Relaxed structures: CaInN

One point defect at a time was put into CaInN: N vacancy; Ca vacancy. The perfect cell has 24 atoms. Its lattice was held, and the atoms relaxed.

CaInN (P4/nmm), relaxed in r2SCAN+D3(BJ):
{"group": "P4/nmm", "origin": 2, "cell": {"a": 3.629, "c": 8.178}, "sites": [["Ca", "2c", 0.25, 0.25, 0.1333], ["In", "2c", 0.25, 0.25, 0.5931], ["N", "2c", 0.25, 0.25, 0.8456]]}

A neutral N vacancy in CaInN (P4/nmm), 24-atom cell, relaxed in r2SCAN:
{"group": "I4mm", "cell": {"a": 7.306, "c": 16.417}, "sites": [["Ca", "2a", 0, 0, 0.0696], ["Ca", "2a", 0, 0, 0.5817], ["Ca", "4b", 0, 0.5, 0.0664], ["Ca", "8c", 0.2359, 0.2359, 0.9323], ["In", "2a", 0, 0, 0.3044], ["In", "2a", 0, 0, 0.7897], ["In", "4b", 0, 0.5, 0.2947], ["In", "8c", 0.2419, 0.2419, 0.2036], ["N", "2a", 0, 0, 0.9205], ["N", "4b", 0, 0.5, 0.4224], ["N", "8c", 0.2478, 0.2478, 0.575]]}

A neutral N vacancy in CaInN (P4/nmm), 24-atom cell, relaxed in PBEsol:
{"group": "I4mm", "cell": {"a": 7.244, "c": 16.321}, "sites": [["Ca", "2a", 0, 0, 0.0695], ["Ca", "2a", 0, 0, 0.5816], ["Ca", "4b", 0, 0.5, 0.0666], ["Ca", "8c", 0.2362, 0.2362, 0.9323], ["In", "2a", 0, 0, 0.305], ["In", "2a", 0, 0, 0.7899], ["In", "4b", 0, 0.5, 0.2949], ["In", "8c", 0.2419, 0.2419, 0.2034], ["N", "2a", 0, 0, 0.9211], ["N", "4b", 0, 0.5, 0.4232], ["N", "8c", 0.2477, 0.2477, 0.5744]]}

A neutral N vacancy in CaInN (P4/nmm), 24-atom cell, relaxed in r2SCAN+D3(BJ):
{"group": "I4mm", "cell": {"a": 7.257, "c": 16.355}, "sites": [["Ca", "2a", 0, 0, 0.0695], ["Ca", "2a", 0, 0, 0.5815], ["Ca", "4b", 0, 0.5, 0.0666], ["Ca", "8c", 0.2364, 0.2364, 0.9321], ["In", "2a", 0, 0, 0.3051], ["In", "2a", 0, 0, 0.7896], ["In", "4b", 0, 0.5, 0.2946], ["In", "8c", 0.2418, 0.2418, 0.2037], ["N", "2a", 0, 0, 0.9204], ["N", "4b", 0, 0.5, 0.4225], ["N", "8c", 0.2478, 0.2478, 0.5749]]}

A neutral Ca vacancy in CaInN (P4/nmm), 24-atom cell, relaxed in r2SCAN:
{"group": "I4mm", "cell": {"a": 7.306, "c": 16.417}, "sites": [["Ca", "2a", 0, 0, 0.5678], ["Ca", "4b", 0, 0.5, 0.0669], ["Ca", "8c", 0.2397, 0.2397, 0.9388], ["In", "2a", 0, 0, 0.3021], ["In", "2a", 0, 0, 0.7886], ["In", "4b", 0, 0.5, 0.2987], ["In", "8c", 0.2378, 0.2378, 0.1985], ["N", "2a", 0, 0, 0.4245], ["N", "2a", 0, 0, 0.9116], ["N", "4b", 0, 0.5, 0.4235], ["N", "8c", 0.2343, 0.2343, 0.5778]]}

A neutral Ca vacancy in CaInN (P4/nmm), 24-atom cell, relaxed in PBEsol:
{"group": "I4mm", "cell": {"a": 7.244, "c": 16.321}, "sites": [["Ca", "2a", 0, 0, 0.5682], ["Ca", "4b", 0, 0.5, 0.0671], ["Ca", "8c", 0.24, 0.24, 0.9383], ["In", "2a", 0, 0, 0.3023], ["In", "2a", 0, 0, 0.7883], ["In", "4b", 0, 0.5, 0.2987], ["In", "8c", 0.2381, 0.2381, 0.1988], ["N", "2a", 0, 0, 0.4254], ["N", "2a", 0, 0, 0.912], ["N", "4b", 0, 0.5, 0.4241], ["N", "8c", 0.2343, 0.2343, 0.5772]]}

A neutral Ca vacancy in CaInN (P4/nmm), 24-atom cell, relaxed in r2SCAN+D3(BJ):
{"group": "I4mm", "cell": {"a": 7.257, "c": 16.355}, "sites": [["Ca", "2a", 0, 0, 0.5682], ["Ca", "4b", 0, 0.5, 0.067], ["Ca", "8c", 0.2399, 0.2399, 0.9386], ["In", "2a", 0, 0, 0.3023], ["In", "2a", 0, 0, 0.7884], ["In", "4b", 0, 0.5, 0.2985], ["In", "8c", 0.2374, 0.2374, 0.1987], ["N", "2a", 0, 0, 0.4249], ["N", "2a", 0, 0, 0.9117], ["N", "4b", 0, 0.5, 0.4234], ["N", "8c", 0.2349, 0.2349, 0.5778]]}
